Relaxed structures: P4mm BaTiO3(100) on P-4m2 InGaSb2(001) [zincblende (100)]

5 cells of BaTiO3(100) on 4 of InGaSb2(001), with [012] along [010]; the film is strained by +0.0% and −1.6% in the plane and +1.3% along its normal. The learned potential PET-MAD placed the film on the substrate, for up to three pairs of terminations. DFT then relaxed up to 6 Å on each side of the interface, with the rest of the substrate held and the rest of the film rigid, and the same atoms of each slab alone.

The strained slab of P4mm BaTiO3(100) alone (25 Ba, 75 O and 25 Ti atoms), relaxed in r2SCAN+rVV10:
125
Lattice="0 8.8893 0 -8.8893 0 0 0 0 32" pbc="T T F"
O -2.653 0.881 6.974
O -5.274 1.755 6.974
O -7.987 2.659 6.974
O -1.718 3.533 6.974
O -4.431 4.437 6.974
O -7.051 5.311 6.974
O -0.876 6.214 6.974
O -3.495 7.088 6.974
O -6.209 7.992 6.974
O -8.829 8.866 6.974
Ti -7.137 0.686 7.108
Ti -3.581 2.464 7.108
Ti -0.026 4.242 7.108
Ti -5.359 6.02 7.108
Ti -1.803 7.797 7.108
Ba -0.892 1.642 8.934
Ba -6.226 3.42 8.934
Ba -2.67 5.198 8.934
Ba -8.004 6.976 8.934
Ba -4.448 8.754 8.934
O -7.098 0.803 8.966
O -3.542 2.581 8.967
O -8.876 4.359 8.966
O -5.32 6.137 8.967
O -1.765 7.915 8.967
Ti -7.139 0.678 11.037
O -2.663 0.828 10.991
O -5.3 1.706 10.99
Ti -3.583 2.456 11.037
O -7.997 2.605 10.991
O -1.744 3.483 10.99
Ti -0.027 4.234 11.037
O -4.441 4.383 10.991
O -7.077 5.261 10.99
Ti -5.361 6.012 11.037
O -0.885 6.161 10.991
O -3.522 7.039 10.99
Ti -1.805 7.79 11.037
O -6.219 7.939 10.991
O -8.855 8.817 10.99
O -7.107 0.794 12.953
Ba -0.891 1.63 13.03
O -3.551 2.572 12.953
Ba -6.225 3.408 13.03
O -8.885 4.35 12.953
Ba -2.669 5.186 13.03
O -5.329 6.128 12.953
Ba -8.002 6.963 13.03
O -1.773 7.906 12.953
Ba -4.447 8.741 13.03
O -2.664 0.832 15.003
O -5.302 1.706 15.003
O -7.998 2.609 15.003
O -1.746 3.484 15.003
O -4.442 4.387 15.003
O -7.08 5.262 15.003
O -0.886 6.165 15.003
O -3.524 7.04 15.003
O -6.22 7.943 15.003
O -8.858 8.818 15.003
Ti -7.125 0.669 15.096
Ti -3.569 2.447 15.096
Ti -0.014 4.225 15.096
Ti -5.347 6.003 15.096
Ti -1.791 7.781 15.096
O -7.107 0.794 16.981
O -3.551 2.572 16.981
O -8.885 4.35 16.981
O -5.329 6.128 16.981
O -1.773 7.906 16.981
Ba -0.891 1.63 17.058
Ba -6.225 3.408 17.058
Ba -2.669 5.186 17.058
Ba -8.002 6.963 17.058
Ba -4.447 8.741 17.058
O -2.664 0.832 19.031
O -5.302 1.706 19.032
O -7.998 2.609 19.031
O -1.746 3.484 19.032
O -4.442 4.387 19.031
O -7.08 5.262 19.032
O -0.886 6.165 19.031
O -3.524 7.04 19.032
O -6.22 7.943 19.031
O -8.858 8.818 19.032
Ti -7.125 0.669 19.125
Ti -3.569 2.447 19.125
Ti -0.014 4.225 19.125
Ti -5.347 6.003 19.125
Ti -1.791 7.781 19.125
O -7.103 0.777 21.038
O -3.547 2.555 21.038
O -8.881 4.333 21.038
O -5.325 6.111 21.038
O -1.769 7.888 21.038
Ba -0.887 1.629 21.051
Ba -6.221 3.407 21.051
Ba -2.665 5.185 21.051
Ba -7.999 6.963 21.051
Ba -4.443 8.741 21.051
Ti -7.12 0.74 23.14
O -2.664 0.771 23.102
O -5.319 1.658 23.101
O -7.998 2.549 23.102
Ti -3.564 2.518 23.14
O -1.764 3.436 23.101
O -4.442 4.327 23.102
Ti -0.008 4.295 23.14
O -7.097 5.214 23.101
Ti -5.342 6.073 23.14
O -0.886 6.105 23.102
O -3.542 6.992 23.101
O -6.22 7.883 23.102
Ti -1.786 7.851 23.14
O -8.875 8.77 23.101
O -7.105 0.768 25.022
Ba -0.888 1.642 24.988
O -3.549 2.546 25.022
Ba -6.221 3.42 24.988
O -8.883 4.324 25.022
Ba -2.666 5.198 24.988
O -5.327 6.102 25.022
Ba -7.999 6.976 24.988
O -1.771 7.88 25.022
Ba -4.444 8.754 24.988

The interface (25 Ba, 16 Ga, 16 In, 75 O, 32 Sb and 25 Ti atoms), relaxed in r2SCAN+rVV10:
189
Lattice="0 8.8893 0 -8.8893 0 0 0 0 57.6" pbc="T T F"
In -0.002 0.01 7.06
In -4.447 4.455 7.06
Sb -4.446 1.781 7.21
Sb -0.004 2.684 7.211
Sb -0.002 6.226 7.21
Sb -4.448 7.129 7.211
Ga -6.671 2.226 8.755
Ga -2.228 2.229 8.756
Ga -6.673 6.673 8.756
Ga -2.226 6.671 8.755
Sb -6.689 0.006 10.283
Sb -2.2 0.004 10.283
Sb -6.644 4.449 10.283
Sb -2.244 4.451 10.283
In -4.445 0 11.981
In 0 0 11.981
In -4.445 4.445 11.981
In 0 4.445 11.981
Sb -4.445 2.222 13.688
Sb 0 2.222 13.688
Sb -4.445 6.667 13.688
Sb 0 6.667 13.688
Ga -6.667 2.222 15.175
Ga -2.222 2.222 15.175
Ga -6.667 6.667 15.175
Ga -2.222 6.667 15.175
Sb -6.667 0 16.662
Sb -2.222 0 16.662
Sb -6.667 4.445 16.662
Sb -2.222 4.445 16.662
In -4.445 0 18.369
In 0 0 18.369
In -4.445 4.445 18.369
In 0 4.445 18.369
Sb -4.445 2.222 20.077
Sb 0 2.222 20.077
Sb -4.445 6.667 20.077
Sb 0 6.667 20.077
Ga -6.667 2.222 21.563
Ga -2.222 2.222 21.563
Ga -6.667 6.667 21.563
Ga -2.222 6.667 21.563
Sb -6.667 0 23.05
Sb -2.222 0 23.05
Sb -6.667 4.445 23.05
Sb -2.222 4.445 23.05
In -4.445 0 24.757
In 0 0 24.757
In -4.445 4.445 24.757
In 0 4.445 24.757
Sb -4.377 2.2 26.446
Sb -0.071 2.24 26.445
Sb -8.887 6.645 26.459
Sb -4.456 6.688 26.46
Ga -6.669 2.205 27.807
Ga -2.225 6.671 27.949
Ga -6.67 6.65 27.999
Ga -2.222 2.233 28.097
Sb -7.339 0.084 29.334
Sb -5.976 4.324 29.323
Sb -2.291 4.521 29.533
Sb -2.164 8.825 29.524
In -4.87 0.127 30.54
In -8.454 4.303 30.516
O -8.261 5.735 32.237
O -4.863 7.545 32.244
O -4.156 1.311 32.295
O -0.45 3.142 32.292
O -6.744 2.191 32.459
O -2.206 6.54 32.514
O -1.321 0.344 32.6
Ti -8.411 1.081 32.615
Ti -5.038 2.948 32.625
Ti -1.601 4.627 32.578
O -5.724 4.832 32.579
Ti -6.588 6.46 32.587
Ti -2.923 8.186 32.57
O -7.548 8.411 32.588
O -3.178 3.851 32.653
O -1.323 4.763 34.447
O -6.645 6.562 34.429
O -3.148 8.311 34.419
Ba -5.758 0.279 34.472
O -8.454 1.274 34.462
Ba -2.261 2.029 34.474
O -4.959 2.934 34.464
Ba -7.631 3.866 34.457
Ba -4.03 5.628 34.537
Ba -0.41 7.352 34.467
O -1.323 0.32 36.474
O -4.012 1.232 36.49
O -6.666 2.107 36.504
O -0.474 3.006 36.494
O -3.109 3.892 36.475
O -5.799 4.785 36.487
O -8.425 5.669 36.486
O -2.235 6.569 36.488
O -4.877 7.444 36.495
O -7.568 8.344 36.476
Ti -8.481 1.104 36.569
Ti -4.948 2.874 36.58
Ti -1.382 4.649 36.568
Ti -6.704 6.44 36.589
Ti -3.138 8.215 36.582
Ba -5.801 0.258 38.54
O -8.461 1.2 38.463
Ba -2.246 2.036 38.54
O -4.906 2.978 38.463
Ba -7.579 3.814 38.54
O -1.35 4.756 38.463
Ba -4.024 5.592 38.54
O -6.684 6.534 38.463
Ba -0.468 7.37 38.54
O -3.128 8.312 38.463
O -1.323 0.335 40.513
O -4.019 1.238 40.513
O -6.657 2.113 40.513
O -0.463 3.016 40.513
O -3.101 3.89 40.513
O -5.797 4.794 40.513
O -8.435 5.668 40.513
O -2.241 6.571 40.513
O -4.879 7.446 40.513
O -7.574 8.349 40.513
Ti -8.48 1.076 40.606
Ti -4.924 2.853 40.606
Ti -1.368 4.631 40.606
Ti -6.702 6.409 40.606
Ti -3.146 8.187 40.606
O -8.461 1.2 42.491
O -4.906 2.978 42.491
O -1.35 4.756 42.491
O -6.684 6.534 42.491
O -3.128 8.312 42.491
Ba -5.801 0.258 42.568
Ba -2.246 2.036 42.568
Ba -7.579 3.814 42.568
Ba -4.024 5.592 42.568
Ba -0.468 7.37 42.568
O -1.323 0.335 44.542
O -4.019 1.238 44.541
O -6.657 2.113 44.542
O -0.463 3.016 44.541
O -3.101 3.89 44.542
O -5.797 4.794 44.541
O -8.435 5.668 44.542
O -2.241 6.571 44.541
O -4.879 7.446 44.542
O -7.574 8.349 44.541
Ti -8.48 1.076 44.635
Ti -4.924 2.853 44.635
Ti -1.368 4.631 44.635
Ti -6.702 6.409 44.635
Ti -3.146 8.187 44.635
O -8.457 1.183 46.548
O -4.902 2.961 46.548
O -1.346 4.739 46.548
O -6.68 6.517 46.548
O -3.124 8.295 46.548
Ba -5.798 0.258 46.561
Ba -2.242 2.035 46.561
Ba -7.575 3.813 46.561
Ba -4.02 5.591 46.561
Ba -0.464 7.369 46.561
O -1.34 0.286 48.611
O -4.019 1.178 48.611
O -6.674 2.064 48.611
O -0.463 2.955 48.611
O -3.118 3.842 48.611
O -5.797 4.733 48.611
O -8.452 5.62 48.611
O -2.241 6.511 48.611
O -4.896 7.398 48.611
O -7.575 8.289 48.611
Ti -8.474 1.146 48.651
Ti -4.918 2.924 48.651
Ti -1.363 4.702 48.651
Ti -6.696 6.479 48.651
Ti -3.141 8.257 48.651
Ba -5.798 0.27 50.498
O -8.459 1.175 50.532
Ba -2.242 2.048 50.498
O -4.904 2.952 50.532
Ba -7.576 3.826 50.498
O -1.348 4.73 50.532
Ba -4.02 5.604 50.498
O -6.682 6.508 50.532
Ba -0.465 7.382 50.498
O -3.126 8.286 50.532

The interface (25 Ba, 16 Ga, 16 In, 75 O, 32 Sb and 25 Ti atoms), relaxed in r2SCAN+rVV10:
189
Lattice="0 8.8893 0 -8.8893 0 0 0 0 57.6" pbc="T T F"
Sb -2.221 0.282 6.772
Ga -6.665 2.224 6.76
Sb -2.216 4.168 6.768
Sb -6.666 4.727 6.772
Ga -2.22 6.669 6.76
Sb -6.661 8.612 6.768
In -8.887 0.003 8.554
In -4.445 0.004 8.557
In -4.442 4.448 8.554
In 0 4.449 8.557
Sb -8.884 2.225 10.288
Sb -4.45 2.226 10.289
Sb -4.439 6.67 10.288
Sb -0.005 6.671 10.289
Ga -6.667 2.222 11.756
Ga -2.222 2.222 11.756
Ga -6.667 6.667 11.756
Ga -2.222 6.667 11.756
Sb -6.667 0 13.243
Sb -2.222 0 13.243
Sb -6.667 4.445 13.243
Sb -2.222 4.445 13.243
In -4.445 0 14.95
In 0 0 14.95
In -4.445 4.445 14.95
In 0 4.445 14.95
Sb -4.445 2.222 16.658
Sb 0 2.222 16.658
Sb -4.445 6.667 16.658
Sb 0 6.667 16.658
Ga -6.667 2.222 18.145
Ga -2.222 2.222 18.145
Ga -6.667 6.667 18.145
Ga -2.222 6.667 18.145
Sb -6.667 0 19.631
Sb -2.222 0 19.631
Sb -6.667 4.445 19.631
Sb -2.222 4.445 19.631
In -4.445 0 21.339
In 0 0 21.339
In -4.445 4.445 21.339
In 0 4.445 21.339
Sb -4.445 2.222 23.046
Sb 0 2.222 23.046
Sb -4.445 6.667 23.046
Sb 0 6.667 23.046
Ga -6.667 2.222 24.533
Ga -2.222 2.222 24.533
Ga -6.667 6.667 24.533
Ga -2.222 6.667 24.533
Sb -2.18 0.006 25.969
Sb -2.171 4.439 26.033
Sb -6.718 4.45 26.033
Sb -6.708 8.882 25.969
In -4.444 8.887 27.597
In -4.444 4.447 27.684
In 0 8.884 27.745
In 0 4.437 27.884
Sb -4.861 2.183 29.313
Sb -4.032 6.707 29.32
Sb -8.863 2.128 29.577
Sb -0.029 6.747 29.574
Ga -2.511 1.472 30.307
Ga -6.386 7.409 30.311
O -2.615 0.931 32.053
O -6.289 7.963 32.054
Ba -5.372 1.752 32.747
Ba -0.014 8.872 32.719
Ba -1.761 3.607 32.802
Ba -7.14 5.272 32.815
Ba -3.537 7.12 32.764
O -8.01 2.703 32.931
O -4.451 4.453 32.895
O -0.893 6.206 32.934
O -4.452 0.015 34.602
O -7.098 0.844 34.709
O -0.965 1.757 34.715
Ti -8.002 2.638 34.749
O -3.551 2.63 34.701
Ti -4.454 4.41 34.718
O -5.353 6.283 34.704
O -7.933 7.147 34.72
O -1.818 8.068 34.712
O -6.229 3.554 34.802
O -0.01 4.453 34.821
O -2.662 5.336 34.807
Ti -0.909 6.182 34.757
Ti -2.675 0.877 34.956
Ti -6.233 7.973 34.959
O -2.704 0.884 36.762
Ba -5.374 1.826 36.813
O -8.017 2.637 36.816
Ba -1.775 3.574 36.816
O -4.451 4.453 36.818
Ba -7.136 5.262 36.815
O -0.884 6.276 36.825
Ba -3.54 7.016 36.813
O -6.197 8.02 36.766
Ba -0.012 8.865 36.811
O -4.43 0.034 38.793
O -7.125 0.937 38.792
O -0.874 1.812 38.793
O -3.57 2.715 38.792
O -6.208 3.59 38.793
O -0.014 4.493 38.792
O -2.652 5.368 38.793
O -5.348 6.271 38.792
O -7.986 7.146 38.793
O -1.792 8.049 38.792
Ti -2.697 0.775 38.885
Ti -8.03 2.553 38.885
Ti -4.475 4.331 38.885
Ti -0.919 6.109 38.885
Ti -6.253 7.887 38.885
O -2.679 0.9 40.771
Ba -5.352 1.736 40.847
O -8.012 2.678 40.771
Ba -1.796 3.514 40.847
O -4.457 4.456 40.771
Ba -7.13 5.291 40.847
O -0.901 6.234 40.771
Ba -3.574 7.069 40.847
O -6.234 8.012 40.771
Ba -0.019 8.847 40.847
O -4.43 0.034 42.821
O -7.125 0.937 42.821
O -0.874 1.812 42.821
O -3.57 2.715 42.821
O -6.208 3.59 42.821
O -0.014 4.493 42.821
O -2.652 5.368 42.821
O -5.348 6.271 42.821
O -7.986 7.146 42.821
O -1.792 8.049 42.821
Ti -2.697 0.775 42.914
Ti -8.03 2.553 42.914
Ti -4.475 4.331 42.914
Ti -0.919 6.109 42.914
Ti -6.253 7.887 42.914
O -2.679 0.9 44.799
O -8.012 2.678 44.799
O -4.457 4.456 44.799
O -0.901 6.234 44.799
O -6.234 8.012 44.799
Ba -5.352 1.736 44.876
Ba -1.796 3.514 44.876
Ba -7.13 5.291 44.876
Ba -3.574 7.069 44.876
Ba -0.019 8.847 44.876
O -4.425 0.029 46.833
O -7.13 0.932 46.832
O -0.869 1.807 46.833
O -3.575 2.71 46.832
O -6.203 3.585 46.833
O -0.019 4.488 46.832
O -2.647 5.363 46.833
O -5.353 6.266 46.832
O -7.981 7.14 46.833
O -1.797 8.044 46.832
Ti -2.709 0.787 46.86
Ti -8.042 2.564 46.86
Ti -4.487 4.342 46.86
Ti -0.931 6.12 46.86
Ti -6.264 7.898 46.86
O -2.673 0.899 48.827
O -8.007 2.677 48.827
O -4.451 4.455 48.827
O -0.895 6.233 48.827
O -6.229 8.011 48.827
Ba -5.356 1.736 48.913
Ba -1.8 3.514 48.913
Ba -7.133 5.292 48.913
Ba -3.578 7.07 48.913
Ba -0.022 8.848 48.913
Ti -2.72 0.76 50.738
Ti -8.053 2.538 50.738
Ti -4.497 4.316 50.738
Ti -0.942 6.094 50.738
Ti -6.275 7.872 50.738
O -4.396 0.075 50.849
O -7.122 0.986 50.849
O -0.84 1.853 50.849
O -3.567 2.763 50.849
O -6.173 3.631 50.849
O -0.011 4.541 50.849
O -2.618 5.409 50.849
O -5.345 6.319 50.849
O -7.951 7.187 50.849
O -1.789 8.097 50.849

The strained slab of P4mm BaTiO3(100) alone (25 Ba, 75 O and 25 Ti atoms), relaxed in r2SCAN+rVV10:
125
Lattice="0 8.8893 0 -8.8893 0 0 0 0 32" pbc="T T F"
O -2.675 0.89 7.024
O -8.009 2.668 7.024
O -4.453 4.446 7.024
O -0.897 6.223 7.024
O -6.231 8.001 7.024
Ba -5.347 1.764 7.058
Ba -1.791 3.542 7.058
Ba -7.125 5.32 7.058
Ba -3.569 7.098 7.058
Ba -0.014 8.876 7.058
O -4.45 -0.001 8.942
O -7.124 0.892 8.942
Ti -2.682 0.861 8.938
O -0.894 1.777 8.942
Ti -8.016 2.639 8.938
O -3.568 2.67 8.942
O -6.228 3.555 8.942
Ti -4.46 4.417 8.938
O -0.012 4.447 8.942
O -2.672 5.333 8.942
O -5.346 6.225 8.942
Ti -0.904 6.195 8.938
O -8.005 7.111 8.942
Ti -6.238 7.973 8.938
O -1.79 8.003 8.942
O -2.674 0.897 10.972
Ba -5.349 1.751 10.969
O -8.008 2.675 10.972
Ba -1.793 3.529 10.969
O -4.452 4.453 10.972
Ba -7.127 5.307 10.969
O -0.896 6.231 10.972
Ba -3.571 7.085 10.969
O -6.23 8.009 10.972
Ba -0.015 8.863 10.969
O -4.432 0.033 12.93
O -7.128 0.936 12.929
O -0.877 1.811 12.93
O -3.572 2.714 12.929
O -6.21 3.589 12.93
O -0.016 4.492 12.929
O -2.654 5.367 12.93
O -5.35 6.269 12.929
O -7.988 7.144 12.93
O -1.794 8.047 12.929
Ti -2.699 0.774 13.022
Ti -8.033 2.552 13.022
Ti -4.477 4.33 13.022
Ti -0.922 6.107 13.022
Ti -6.255 7.885 13.022
O -2.681 0.899 14.908
O -8.015 2.677 14.908
O -4.459 4.454 14.908
O -0.903 6.232 14.908
O -6.237 8.01 14.908
Ba -5.355 1.734 14.984
Ba -1.799 3.512 14.984
Ba -7.133 5.29 14.984
Ba -3.577 7.068 14.984
Ba -0.021 8.846 14.984
O -4.432 0.033 16.958
O -7.128 0.936 16.958
O -0.877 1.811 16.958
O -3.572 2.714 16.958
O -6.21 3.589 16.958
O -0.016 4.492 16.958
O -2.654 5.367 16.958
O -5.35 6.269 16.958
O -7.988 7.144 16.958
O -1.794 8.047 16.958
Ti -2.699 0.774 17.051
Ti -8.033 2.552 17.051
Ti -4.477 4.33 17.051
Ti -0.922 6.107 17.051
Ti -6.255 7.885 17.051
O -2.681 0.899 18.936
O -8.015 2.677 18.936
O -4.459 4.454 18.936
O -0.903 6.232 18.936
O -6.237 8.01 18.936
Ba -5.355 1.734 19.013
Ba -1.799 3.512 19.013
Ba -7.133 5.29 19.013
Ba -3.577 7.068 19.013
Ba -0.021 8.846 19.013
O -4.427 0.027 20.97
Ti -2.711 0.785 20.997
O -7.133 0.931 20.969
O -0.872 1.805 20.97
Ti -8.045 2.563 20.997
O -3.577 2.709 20.969
O -6.205 3.583 20.97
Ti -4.489 4.341 20.997
O -0.022 4.487 20.969
O -2.65 5.361 20.97
Ti -0.933 6.119 20.997
O -5.355 6.264 20.969
O -7.983 7.139 20.97
Ti -6.267 7.896 20.997
O -1.799 8.042 20.969
O -2.676 0.898 22.963
O -8.009 2.676 22.963
O -4.454 4.454 22.963
O -0.898 6.231 22.963
O -6.231 8.009 22.963
Ba -5.358 1.735 23.05
Ba -1.802 3.513 23.05
Ba -7.136 5.29 23.05
Ba -3.58 7.068 23.05
Ba -0.025 8.846 23.05
Ti -2.722 0.759 24.875
Ti -8.056 2.537 24.875
Ti -4.5 4.315 24.875
Ti -0.944 6.093 24.875
Ti -6.278 7.87 24.875
O -4.398 0.074 24.986
O -7.125 0.984 24.986
O -0.842 1.852 24.986
O -3.569 2.762 24.986
O -6.176 3.63 24.986
O -0.014 4.54 24.986
O -2.62 5.407 24.986
O -5.347 6.318 24.986
O -7.954 7.185 24.986
O -1.791 8.095 24.986
